Relaxed structures from a DFT study of Cu substituting for Al at the metastable form of the Σ5 (310)[001] symmetric tilt grain boundary in θ-CuAl2

They can include metastable forms and reference structures, such as a clean host or a free molecule. Learned potentials proposed many of the starting structures, and made any amorphous part.

A periodic cell (Al111Cu57), relaxed in r2SCAN with the first 24 atoms held:
168
Lattice="9.5995 0 0 -2.3999 9.4891 0 0 0 26.8257" pbc="T T T"
Al 3.6 2.923 0.104
Al 8.4 2.923 0.104
Al -1.199 8.609 0.603
Al 3.6 8.609 0.603
Al 1.2 2.203 1.254
Al 6 2.203 1.254
Cu 0.021 4.552 1.333
Cu 2.38 4.552 1.333
Cu 4.82 4.552 1.333
Cu 7.179 4.552 1.333
Al 3.6 0.436 1.421
Al 8.4 0.436 1.421
Al 1.2 6.786 1.358
Al 6 6.786 1.358
Al 1.2 6.831 25.486
Al 6 6.831 25.486
Al 1.2 3.562 25.773
Al 6 3.562 25.773
Cu 0.025 1.041 26.032
Cu 2.376 1.041 26.032
Cu 4.824 1.041 26.032
Cu 7.175 1.041 26.032
Al -1.199 5.928 26.422
Al 3.6 5.928 26.422
Al 3.59 2.858 2.87
Al 8.389 2.859 2.872
Al -1.202 6.095 2.887
Al 3.598 6.095 2.887
Cu -0.004 8.314 2.969
Cu 2.396 8.309 2.974
Cu 4.796 8.314 2.971
Cu 7.195 8.308 2.975
Al 1.188 0.967 3.519
Al 5.989 0.969 3.522
Al 1.191 4.263 3.549
Al 5.991 4.262 3.55
Al 1.186 6.718 4.629
Al 5.987 6.716 4.63
Al 3.588 0.321 4.708
Al 8.389 0.321 4.712
Cu 2.385 2.586 5.05
Cu -0.02 2.59 5.051
Cu 4.781 2.59 5.05
Cu 7.185 2.587 5.055
Al -1.218 4.837 5.291
Al 3.583 4.835 5.294
Al -1.212 8.018 5.275
Al 3.589 8.021 5.274
Al 1.171 0.923 6.54
Al 5.975 0.925 6.542
Al 1.177 4.167 6.653
Al 5.978 4.168 6.658
Cu -0.025 6.393 6.893
Cu 2.375 6.404 6.885
Cu 4.776 6.401 6.891
Cu 7.174 6.399 6.893
Al 1.168 8.63 7.127
Al 5.972 8.632 7.132
Al 3.574 2.345 7.266
Al 8.376 2.348 7.273
Al 3.569 4.765 8.463
Al 8.365 4.755 8.486
Al -1.231 7.972 8.473
Al 3.567 7.978 8.471
Cu -0.037 0.691 8.768
Cu 2.372 0.695 8.755
Cu 4.763 0.697 8.759
Cu 7.172 0.698 8.768
Al 1.166 2.936 9.039
Al 5.97 2.943 9.047
Al 1.166 6.111 9.137
Al 5.975 6.116 9.143
Al 1.169 8.538 10.333
Al 5.967 8.539 10.346
Al 3.563 2.199 10.431
Al 8.364 2.185 10.452
Cu -0.042 4.437 10.747
Cu 2.367 4.466 10.699
Cu 4.759 4.481 10.708
Cu 7.17 4.448 10.759
Al -1.222 6.763 10.831
Al 3.56 6.777 10.836
Al 1.179 0.34 10.933
Al 5.955 0.349 10.937
Al 1.19 2.662 12.08
Al 5.924 2.671 12.082
Al 1.177 5.867 12.373
Al 5.956 5.897 12.371
Cu -0.008 8.387 12.58
Cu 2.345 8.392 12.58
Cu 4.794 8.443 12.611
Cu 7.146 8.442 12.617
Al 3.556 3.694 12.943
Al 8.359 3.544 13.006
Al -1.242 6.547 13.514
Al 3.576 6.574 13.536
Al 8.376 0.87 14.03
Cu 3.571 0.277 14.448
Cu -0.012 4.918 14.745
Al 1.16 7.263 14.659
Al 5.973 7.292 14.665
Al 1.209 2.676 14.77
Al 5.938 2.676 14.773
Cu 2.349 4.938 14.762
Cu 4.786 4.93 14.759
Cu 7.144 4.921 14.753
Al -1.22 9.069 14.819
Al 3.563 9.083 14.814
Al 3.569 3.393 16.325
Al 8.371 3.387 16.308
Al -1.224 6.64 16.281
Al 3.576 6.647 16.29
Cu -0.025 1.177 16.397
Cu 7.177 1.174 16.398
Cu 2.366 1.197 16.453
Cu 4.784 1.202 16.456
Al 1.179 8.535 16.931
Al 5.977 8.519 16.937
Al 1.171 5.233 16.97
Al 5.971 5.23 16.97
Al 1.184 2.782 18.063
Al 5.983 2.78 18.066
Al -1.226 9.165 18.141
Al 3.581 9.169 18.144
Cu -0.02 6.908 18.468
Cu 2.382 6.905 18.469
Cu 4.78 6.905 18.475
Cu 7.185 6.898 18.469
Al 3.583 1.472 18.727
Al 8.384 1.474 18.701
Al 3.587 4.659 18.716
Al 8.388 4.653 18.71
Al 1.193 8.558 19.97
Al 5.994 8.563 19.965
Al 1.184 5.327 20.078
Al 5.989 5.326 20.079
Cu -0.005 3.092 20.319
Cu 2.393 3.103 20.329
Cu 4.795 3.096 20.327
Cu 7.194 3.097 20.323
Al 1.201 0.861 20.554
Al 5.999 0.861 20.555
Al -1.208 7.143 20.69
Al 3.591 7.144 20.692
Al 3.597 1.506 21.889
Al 8.399 1.508 21.889
Al -1.197 4.732 21.907
Al 3.604 4.735 21.91
Cu -0.007 8.788 22.187
Cu 2.406 8.792 22.191
Cu 4.793 8.791 22.183
Cu 7.206 8.792 22.186
Al 1.2 6.544 22.466
Al 6 6.544 22.466
Al 1.198 3.385 22.575
Al 5.998 3.385 22.576
Al 1.201 0.952 23.762
Al 6 0.952 23.763
Al -1.197 7.295 23.872
Al 3.604 7.296 23.87
Al 3.604 2.711 24.245
Al 8.403 2.712 24.244
Cu -0.004 5.03 24.172
Cu 2.41 5.029 24.172
Cu 4.795 5.032 24.173
Cu 7.21 5.029 24.17
Al 1.2 9.152 24.346
Al 5.999 9.152 24.344

A periodic cell (Al111Cu57), relaxed in r2SCAN with the first 24 atoms held:
168
Lattice="9.5995 0 0 -2.3999 9.4891 0 0 0 26.8257" pbc="T T T"
Al 3.6 2.923 0.104
Al 8.4 2.923 0.104
Al -1.199 8.609 0.603
Al 3.6 8.609 0.603
Al 1.2 2.203 1.254
Al 6 2.203 1.254
Cu 0.021 4.552 1.333
Cu 2.38 4.552 1.333
Cu 4.82 4.552 1.333
Cu 7.179 4.552 1.333
Al 3.6 0.436 1.421
Al 8.4 0.436 1.421
Al 1.2 6.786 1.358
Al 6 6.786 1.358
Al 1.2 6.831 25.486
Al 6 6.831 25.486
Al 1.2 3.562 25.773
Al 6 3.562 25.773
Cu 0.025 1.041 26.032
Cu 2.376 1.041 26.032
Cu 4.824 1.041 26.032
Cu 7.175 1.041 26.032
Al -1.199 5.928 26.422
Al 3.6 5.928 26.422
Al 3.588 2.86 2.875
Al 8.389 2.862 2.877
Al -1.203 6.094 2.892
Al 3.597 6.094 2.893
Cu -0.005 8.315 2.975
Cu 2.395 8.31 2.979
Cu 4.795 8.315 2.975
Cu 7.195 8.31 2.98
Al 1.186 0.973 3.526
Al 5.987 0.972 3.527
Al 1.191 4.266 3.553
Al 5.991 4.267 3.553
Al 1.185 6.72 4.643
Al 5.983 6.72 4.643
Al 3.586 0.325 4.717
Al 8.386 0.324 4.719
Cu -0.022 2.596 5.06
Cu 2.383 2.591 5.058
Cu 4.779 2.597 5.055
Cu 7.183 2.593 5.061
Al -1.22 4.845 5.303
Al 3.579 4.844 5.307
Al -1.213 8.025 5.285
Al 3.585 8.025 5.285
Al 1.169 0.931 6.551
Al 5.971 0.93 6.551
Al 1.174 4.174 6.665
Al 5.974 4.174 6.666
Cu -0.028 6.402 6.91
Cu 2.372 6.412 6.912
Cu 4.769 6.409 6.914
Cu 7.17 6.407 6.907
Al 1.174 8.637 7.141
Al 5.958 8.64 7.145
Al 3.573 2.35 7.274
Al 8.369 2.36 7.283
Al 3.563 4.767 8.483
Al 8.361 4.775 8.508
Al -1.236 7.992 8.474
Al 3.564 7.953 8.549
Cu -0.044 0.708 8.779
Cu 2.371 0.705 8.773
Cu 4.759 0.697 8.771
Cu 7.166 0.704 8.775
Al 1.159 2.954 9.055
Al 5.967 2.951 9.056
Al 1.171 6.12 9.166
Al 5.96 6.124 9.166
Al 1.169 8.543 10.36
Al 5.96 8.548 10.363
Al 3.56 2.198 10.46
Al 8.358 2.218 10.452
Cu 2.363 4.461 10.718
Cu 4.753 4.465 10.715
Cu -0.048 4.485 10.779
Cu 7.163 4.484 10.777
Al -1.234 6.796 10.839
Al 1.164 0.355 10.939
Al 5.962 0.356 10.94
Al 3.567 6.784 10.986
Al 1.173 2.679 12.082
Al 5.924 2.681 12.085
Al 5.863 5.848 12.44
Al 1.258 5.854 12.437
Cu -0.014 8.45 12.621
Cu 2.334 8.475 12.617
Cu 4.797 8.473 12.614
Cu 7.148 8.452 12.626
Al 8.35 3.548 13.018
Al 3.551 3.697 12.966
Al -1.236 6.547 13.493
Cu 3.563 6.627 13.581
Al 3.574 0.915 13.981
Al 8.37 0.865 14.028
Al 1.223 7.281 14.64
Al 5.902 7.28 14.64
Cu -0.02 4.932 14.747
Al 1.174 2.701 14.778
Al 5.966 2.7 14.78
Cu 2.341 4.927 14.759
Cu 4.785 4.923 14.754
Cu 7.146 4.937 14.752
Al -1.225 9.041 14.831
Al 3.56 9.056 14.789
Al 3.569 3.389 16.306
Al 8.367 3.385 16.307
Al -1.226 6.633 16.276
Al 3.571 6.601 16.25
Cu -0.027 1.169 16.385
Cu 2.376 1.166 16.376
Cu 4.773 1.168 16.381
Cu 7.17 1.162 16.385
Al 1.175 8.503 16.916
Al 5.976 8.503 16.914
Al 1.167 5.222 16.96
Al 5.969 5.222 16.961
Al 1.182 2.765 18.044
Al 5.981 2.765 18.045
Al -1.224 9.161 18.12
Al 3.575 9.158 18.119
Cu -0.02 6.899 18.464
Cu 2.386 6.892 18.456
Cu 4.775 6.898 18.458
Cu 7.181 6.894 18.462
Al 3.581 1.464 18.685
Al 8.38 1.463 18.688
Al 3.588 4.646 18.708
Al 8.386 4.649 18.707
Al 1.195 8.558 19.953
Al 5.992 8.558 19.954
Al 1.187 5.316 20.068
Al 5.986 5.314 20.067
Cu -0.006 3.083 20.31
Cu 2.393 3.087 20.313
Cu 4.794 3.08 20.31
Cu 7.192 3.087 20.312
Al 6 0.849 20.539
Al 1.199 0.853 20.542
Al -1.209 7.135 20.682
Al 3.59 7.136 20.682
Al 3.597 1.502 21.883
Al 8.397 1.504 21.883
Al 3.601 4.722 21.9
Al 8.401 4.723 21.901
Cu -0.007 8.784 22.177
Cu 2.406 8.787 22.179
Cu 4.794 8.783 22.177
Cu 7.206 8.787 22.18
Al 1.2 6.537 22.46
Al 6 6.537 22.459
Al 1.197 3.378 22.567
Al 5.998 3.376 22.568
Al 1.2 0.948 23.759
Al 6.001 0.948 23.758
Al -1.197 7.292 23.866
Al 3.603 7.292 23.864
Al 3.601 2.707 24.241
Al 8.4 2.708 24.242
Cu -0.005 5.028 24.169
Cu 2.409 5.026 24.167
Cu 4.795 5.027 24.168
Cu 7.209 5.026 24.166
Al 1.199 9.152 24.34
Al 5.999 9.151 24.34

A slab (Al111Cu57), relaxed in r2SCAN with the first 24 atoms held:
168
Lattice="9.5995 0 0 -2.3999 9.4891 0 0 0 39.15" pbc="T T F"
Al 1.202 6.825 18.48
Al 6.001 6.825 18.48
Al 1.202 3.579 18.765
Al 6.001 3.579 18.765
Cu 0.028 1.049 19.015
Cu 2.376 1.049 19.015
Cu 4.827 1.049 19.015
Cu 7.175 1.049 19.015
Al -1.198 5.928 19.406
Al 3.602 5.928 19.406
Al 3.602 2.924 19.927
Al 8.401 2.924 19.927
Al -1.198 8.62 20.423
Al 3.602 8.62 20.423
Al 1.202 2.212 21.069
Al 6.001 2.212 21.069
Al 3.602 0.432 21.234
Al 8.401 0.432 21.234
Cu 0.023 4.559 21.152
Cu 2.381 4.559 21.152
Cu 4.822 4.559 21.152
Cu 7.181 4.559 21.152
Al 1.202 6.794 21.172
Al 6.001 6.794 21.172
Al -1.21 6.896 6.512
Al 3.589 6.897 6.512
Al 1.189 7.231 7.51
Al 5.988 7.231 7.51
Cu 2.39 5.014 7.648
Cu 7.19 5.014 7.648
Cu -0.01 5.014 7.651
Cu 4.79 5.014 7.652
Al 1.19 2.911 8.118
Al 5.99 2.911 8.12
Al -1.198 8.998 8.099
Al 3.602 8.998 8.1
Al 3.589 3.433 9.229
Al 8.39 3.433 9.229
Al -1.209 6.538 9.284
Al 3.591 6.538 9.285
Cu -0.004 1.214 9.482
Cu 2.391 1.217 9.483
Cu 4.795 1.214 9.482
Cu 7.19 1.217 9.483
Al 1.193 8.521 9.84
Al 5.993 8.522 9.841
Al 1.193 5.283 9.905
Al 5.993 5.283 9.905
Al 1.191 2.846 11.061
Al 5.991 2.846 11.062
Al -1.209 9.164 11.142
Al 3.59 9.164 11.143
Cu -0.007 6.918 11.445
Cu 2.393 6.917 11.447
Cu 4.793 6.918 11.445
Cu 7.193 6.918 11.447
Al 3.595 4.65 11.647
Al 8.395 4.65 11.647
Al 3.594 1.509 11.714
Al 8.394 1.509 11.714
Al 1.194 8.574 12.938
Al 5.994 8.574 12.938
Al 1.19 5.341 13.037
Al 5.99 5.341 13.036
Cu -0.006 3.112 13.311
Cu 2.389 3.114 13.309
Cu 4.794 3.112 13.312
Cu 7.189 3.113 13.309
Al 1.194 0.872 13.552
Al 5.994 0.872 13.552
Al -1.203 7.14 13.665
Al 3.598 7.14 13.665
Al 3.589 1.518 14.885
Al 8.389 1.518 14.885
Al 3.595 4.734 14.898
Al 8.394 4.733 14.897
Cu -0.01 8.788 15.167
Cu 2.403 8.789 15.166
Cu 4.79 8.789 15.167
Cu 7.202 8.788 15.166
Al 1.2 6.546 15.449
Al 5.999 6.546 15.449
Al 1.198 3.381 15.56
Al 5.998 3.381 15.559
Al 1.2 0.956 16.745
Al 6 0.956 16.744
Al -1.203 7.305 16.875
Al 3.597 7.305 16.874
Cu -0.005 5.032 17.147
Cu 2.408 5.032 17.149
Cu 4.795 5.031 17.147
Cu 7.207 5.032 17.149
Al 3.605 2.717 17.243
Al 8.405 2.716 17.243
Al 1.201 9.153 17.33
Al 6 9.153 17.33
Al 3.603 2.856 22.687
Al 8.403 2.856 22.686
Al -1.196 6.096 22.71
Al 3.605 6.096 22.707
Cu 0.003 8.313 22.797
Cu 2.404 8.313 22.798
Cu 4.803 8.315 22.802
Cu 7.203 8.314 22.8
Al 1.203 0.981 23.331
Al 6.001 0.981 23.332
Al 1.202 4.27 23.369
Al 5.999 4.268 23.368
Al 3.603 0.328 24.533
Al 8.404 0.33 24.539
Al 1.205 6.723 24.467
Al 6.005 6.718 24.465
Cu 0.002 2.594 24.869
Cu 2.404 2.596 24.874
Cu 4.802 2.595 24.875
Cu 7.204 2.595 24.87
Al -1.198 4.851 25.118
Al 3.601 4.852 25.116
Al -1.196 8.037 25.105
Al 3.601 8.037 25.104
Al 1.206 0.938 26.381
Al 6.006 0.937 26.382
Al 1.199 4.174 26.491
Al 6.006 4.175 26.49
Cu 0.004 6.421 26.727
Cu 2.406 6.423 26.73
Cu 4.803 6.423 26.723
Cu 7.204 6.424 26.728
Al 1.201 8.653 26.962
Al 6.001 8.656 26.973
Al 3.604 2.34 27.092
Al 8.406 2.341 27.085
Al -1.193 4.767 28.269
Al 3.607 4.769 28.275
Al -1.191 7.955 28.388
Al 3.608 7.959 28.387
Cu 0.01 0.706 28.606
Cu 2.399 0.697 28.594
Cu 4.809 0.699 28.592
Cu 7.2 0.708 28.606
Al 1.202 2.944 28.886
Al 6.001 2.944 28.886
Al 1.203 6.122 28.977
Al 6.004 6.114 28.973
Al 1.207 8.592 30.135
Al 6.007 8.573 30.125
Al 3.601 2.253 30.161
Al 8.402 2.256 30.183
Cu -0.002 4.482 30.523
Cu 2.409 4.5 30.515
Cu 4.8 4.497 30.516
Cu 7.21 4.48 30.523
Al -1.195 6.721 30.806
Al 3.604 6.718 30.811
Al 1.212 0.391 30.867
Al 5.997 0.391 30.864
Al 1.209 6.139 31.948
Al 6.003 6.135 31.952
Al 1.259 2.818 32.063
Al 5.952 2.817 32.062
Cu 4.812 8.273 32.349
Cu 3.604 3.351 32.401
Cu 0.018 8.275 32.358
Cu 2.393 8.281 32.356
Cu 7.197 8.266 32.351
Al 8.413 0.934 32.572
Al 8.404 3.624 32.632
Al 3.607 0.96 32.671

A slab (Al111Cu57), relaxed in r2SCAN with the first 24 atoms held:
168
Lattice="9.5995 0 0 -2.3999 9.4891 0 0 0 39.15" pbc="T T F"
Al 1.202 6.825 18.48
Al 6.001 6.825 18.48
Al 1.202 3.579 18.765
Al 6.001 3.579 18.765
Cu 0.028 1.049 19.015
Cu 2.376 1.049 19.015
Cu 4.827 1.049 19.015
Cu 7.175 1.049 19.015
Al -1.198 5.928 19.406
Al 3.602 5.928 19.406
Al 3.602 2.924 19.927
Al 8.401 2.924 19.927
Al -1.198 8.62 20.423
Al 3.602 8.62 20.423
Al 1.202 2.212 21.069
Al 6.001 2.212 21.069
Al 3.602 0.432 21.234
Al 8.401 0.432 21.234
Cu 0.023 4.559 21.152
Cu 2.381 4.559 21.152
Cu 4.822 4.559 21.152
Cu 7.181 4.559 21.152
Al 1.202 6.794 21.172
Al 6.001 6.794 21.172
Al -1.207 6.909 6.509
Cu 3.595 6.999 6.836
Al 1.26 7.218 7.428
Al 5.928 7.215 7.437
Cu 0 5.025 7.639
Cu 7.192 5.022 7.637
Cu 2.401 4.99 7.659
Cu 4.792 4.988 7.665
Al 3.598 9.066 8.015
Al 1.196 2.909 8.123
Al 5.994 2.9 8.114
Al -1.198 9.004 8.088
Al 3.596 3.423 9.242
Al 8.394 3.434 9.221
Al -1.202 6.546 9.273
Al 3.599 6.535 9.283
Cu -0.003 1.206 9.477
Cu 2.396 1.202 9.483
Cu 4.799 1.208 9.493
Cu 7.196 1.215 9.486
Al 1.206 8.497 9.808
Al 5.99 8.503 9.812
Al 1.195 5.282 9.9
Al 6.004 5.282 9.902
Al 1.188 2.84 11.058
Al 6 2.843 11.062
Al -1.205 9.163 11.142
Al 3.597 9.152 11.122
Cu 0.001 6.921 11.438
Cu 7.197 6.922 11.439
Cu 2.398 6.917 11.452
Cu 4.8 6.919 11.452
Al 3.602 4.662 11.647
Al 8.399 4.653 11.64
Al 3.597 1.512 11.712
Al 8.399 1.505 11.713
Al 1.196 8.576 12.934
Al 5.997 8.578 12.934
Al 1.191 5.346 13.037
Al 5.999 5.345 13.037
Cu -0.004 3.113 13.309
Cu 2.392 3.12 13.303
Cu 4.799 3.117 13.309
Cu 7.193 3.114 13.308
Al 1.196 0.874 13.549
Al 5.996 0.869 13.538
Al -1.199 7.143 13.659
Al 3.601 7.14 13.67
Al 3.592 1.521 14.878
Al 8.392 1.517 14.878
Al 3.597 4.732 14.901
Al 8.395 4.734 14.894
Cu -0.008 8.79 15.166
Cu 2.403 8.793 15.164
Cu 4.793 8.792 15.166
Cu 7.204 8.787 15.166
Al 1.202 6.548 15.448
Al 5.999 6.546 15.45
Al 1.2 3.381 15.557
Al 5.999 3.382 15.559
Al 1.202 0.956 16.743
Al 6 0.957 16.743
Al -1.202 7.309 16.877
Al 3.598 7.308 16.872
Cu -0.004 5.032 17.143
Cu 4.794 5.032 17.15
Cu 7.207 5.032 17.147
Al 3.605 2.716 17.241
Al 8.405 2.715 17.24
Cu 2.407 5.033 17.15
Al 1.201 9.153 17.33
Al 6 9.152 17.33
Al 3.602 2.855 22.684
Al 8.402 2.856 22.685
Al -1.195 6.097 22.709
Al 3.605 6.096 22.71
Cu 0.002 8.315 22.8
Cu 2.402 8.313 22.8
Cu 4.802 8.315 22.8
Cu 7.202 8.314 22.799
Al 1.2 0.98 23.332
Al 6 0.98 23.332
Al 1.199 4.267 23.366
Al 5.998 4.268 23.367
Al 3.601 0.329 24.542
Al 8.401 0.33 24.542
Al 1.203 6.721 24.464
Al 6.002 6.721 24.464
Cu 0 2.594 24.87
Cu 2.401 2.596 24.87
Cu 4.8 2.594 24.871
Cu 7.201 2.596 24.87
Al -1.202 4.851 25.117
Al 3.597 4.851 25.118
Al -1.2 8.04 25.105
Al 3.6 8.04 25.106
Al 1.205 0.94 26.384
Al 6.005 0.941 26.384
Al 1.199 4.173 26.487
Al 5.999 4.174 26.487
Cu -0.001 6.423 26.722
Cu 2.401 6.425 26.727
Cu 4.799 6.424 26.723
Cu 7.2 6.425 26.726
Al 1.199 8.656 26.97
Al 5.999 8.656 26.97
Al 3.603 2.338 27.085
Al 8.403 2.338 27.085
Al -1.199 4.765 28.262
Al 3.601 4.765 28.262
Al -1.195 7.961 28.378
Al 3.605 7.961 28.379
Cu 0.007 0.705 28.608
Cu 2.4 0.706 28.608
Cu 4.807 0.705 28.608
Cu 7.2 0.706 28.608
Al 1.2 2.944 28.88
Al 6 2.944 28.879
Al 1.198 6.12 28.97
Al 5.998 6.12 28.969
Al 1.205 8.571 30.132
Al 6.005 8.571 30.132
Al 3.601 2.264 30.178
Al 8.401 2.264 30.178
Cu -0.005 4.491 30.513
Cu 2.405 4.491 30.513
Cu 4.795 4.491 30.513
Cu 7.205 4.491 30.513
Al -1.201 6.723 30.8
Al 3.599 6.723 30.801
Al 1.203 0.365 30.867
Al 6.002 0.364 30.868
Al 1.204 2.789 32.008
Al 6.003 2.789 32.008
Al 1.201 6.123 31.965
Al 6.001 6.123 31.965
Cu 0.012 8.258 32.358
Cu 2.391 8.257 32.359
Cu 4.812 8.258 32.359
Cu 7.191 8.257 32.359
Al 3.604 0.939 32.565
Al 8.404 0.938 32.566
Al 3.603 3.659 32.629
Al 8.403 3.658 32.629

A slab (Al111Cu57), relaxed in r2SCAN with the first 24 atoms held:
168
Lattice="9.5995 0 0 -2.3999 9.4891 0 0 0 39.15" pbc="T T F"
Al 1.202 6.825 18.48
Al 6.001 6.825 18.48
Al 1.202 3.579 18.765
Al 6.001 3.579 18.765
Cu 0.028 1.049 19.015
Cu 2.376 1.049 19.015
Cu 4.827 1.049 19.015
Cu 7.175 1.049 19.015
Al -1.198 5.928 19.406
Al 3.602 5.928 19.406
Al 3.602 2.924 19.927
Al 8.401 2.924 19.927
Al -1.198 8.62 20.423
Al 3.602 8.62 20.423
Al 1.202 2.212 21.069
Al 6.001 2.212 21.069
Al 3.602 0.432 21.234
Al 8.401 0.432 21.234
Cu 0.023 4.559 21.152
Cu 2.381 4.559 21.152
Cu 4.822 4.559 21.152
Cu 7.181 4.559 21.152
Al 1.202 6.794 21.172
Al 6.001 6.794 21.172
Al -1.189 6.952 6.564
Al 1.408 7.147 7.474
Al 5.821 7.159 7.492
Cu 0.021 5.027 7.625
Cu 7.194 5.032 7.623
Cu 2.415 4.912 7.714
Cu 4.8 4.925 7.719
Al 1.188 2.856 8.119
Al 6.016 2.862 8.11
Al -1.221 9.033 8.105
Al 3.61 8.957 8.052
Al 8.4 3.435 9.215
Al 3.606 6.495 9.219
Al 3.606 3.359 9.252
Al -1.191 6.552 9.278
Cu -0.008 1.202 9.514
Cu 2.402 1.175 9.51
Cu 4.808 1.173 9.492
Cu 7.2 1.2 9.494
Al 1.204 8.478 9.8
Al 5.998 8.501 9.818
Al 1.188 5.263 9.908
Al 6.03 5.26 9.911
Al 1.19 2.825 11.066
Al 6.004 2.821 11.064
Al 3.601 9.137 11.122
Al -1.2 9.152 11.164
Cu 0.009 6.912 11.445
Cu 2.407 6.9 11.429
Cu 4.803 6.901 11.426
Cu 7.202 6.912 11.443
Al 3.606 4.649 11.641
Al 8.405 4.649 11.642
Al 3.603 1.508 11.721
Al 8.4 1.482 11.739
Al 1.202 8.564 12.928
Al 6.001 8.551 12.939
Al 1.198 5.347 13.045
Al 6.001 5.343 13.04
Cu -0.003 3.113 13.315
Cu 2.394 3.121 13.306
Cu 4.802 3.117 13.309
Cu 7.196 3.111 13.31
Al 5.999 0.868 13.53
Al 1.196 0.879 13.566
Al -1.194 7.134 13.662
Al 3.605 7.135 13.658
Al 3.596 1.522 14.881
Al 8.391 1.512 14.883
Al 3.599 4.733 14.902
Al 8.395 4.733 14.901
Cu -0.005 8.789 15.166
Cu 2.404 8.79 15.156
Cu 4.793 8.786 15.161
Cu 7.207 8.781 15.172
Al 1.203 6.548 15.451
Al 6.001 6.541 15.452
Al 1.203 3.381 15.56
Al 6 3.383 15.562
Al 1.202 0.954 16.744
Al 6 0.953 16.74
Al -1.198 7.309 16.88
Al 3.597 7.309 16.873
Cu -0.003 5.03 17.145
Al 3.606 2.717 17.242
Al 8.405 2.714 17.242
Cu 2.408 5.033 17.152
Cu 4.795 5.032 17.152
Cu 7.209 5.03 17.151
Al 1.203 9.152 17.329
Al 5.999 9.154 17.331
Al 3.602 2.856 22.687
Al 8.402 2.858 22.687
Al -1.196 6.095 22.713
Al 3.604 6.098 22.705
Cu 0.002 8.314 22.802
Cu 2.403 8.315 22.793
Cu 4.801 8.316 22.797
Cu 7.203 8.314 22.8
Al 1.2 0.981 23.335
Al 6.001 0.981 23.334
Al 1.197 4.265 23.369
Al 5.998 4.267 23.365
Al 3.603 0.329 24.541
Al 8.4 0.33 24.539
Al 1.198 6.721 24.461
Al 6.006 6.721 24.461
Cu -0.001 2.594 24.876
Cu 2.401 2.594 24.874
Cu 4.8 2.596 24.873
Cu 7.202 2.599 24.873
Al 3.597 4.845 25.111
Al -1.201 4.851 25.122
Al -1.199 8.033 25.111
Al 3.6 8.04 25.099
Al 1.205 0.938 26.388
Al 6.004 0.944 26.379
Al 1.201 4.163 26.505
Al 5.999 4.171 26.497
Cu -0.003 6.413 26.737
Cu 2.396 6.415 26.706
Cu 4.804 6.416 26.703
Cu 7.204 6.417 26.74
Al 1.179 8.651 26.962
Al 6.018 8.654 26.962
Al 3.595 2.342 27.091
Al 8.409 2.345 27.095
Al 3.602 8.023 28.243
Al -1.198 4.762 28.302
Al 3.6 4.769 28.264
Al -1.194 7.93 28.431
Cu 0.008 0.689 28.618
Cu 2.399 0.695 28.618
Cu 4.797 0.718 28.601
Cu 7.204 0.716 28.6
Al 1.2 2.935 28.907
Al 5.997 2.945 28.897
Al 1.194 6.111 28.98
Al 6.001 6.104 28.978
Al 1.211 8.561 30.145
Al 5.994 8.557 30.14
Al 3.598 2.262 30.212
Al 8.401 2.257 30.189
Cu 2.415 4.493 30.528
Cu 4.785 4.488 30.53
Al 3.596 6.808 30.547
Cu 0.004 4.484 30.564
Cu 7.194 4.479 30.562
Al 5.994 0.342 30.846
Al 1.208 0.344 30.87
Al -1.198 6.691 30.873
Al 1.222 2.749 32
Al 5.986 2.738 31.998
Al 1.219 6.065 32.09
Al 5.983 6.056 32.09
Cu 2.399 8.232 32.379
Cu 4.799 8.221 32.369
Cu 7.187 8.242 32.364
Cu 0.017 8.257 32.371
Al 3.622 0.945 32.618
Al 8.383 0.908 32.568
Al 8.401 3.617 32.66
Al 3.603 3.656 32.809
Cu 3.601 6.052 32.808
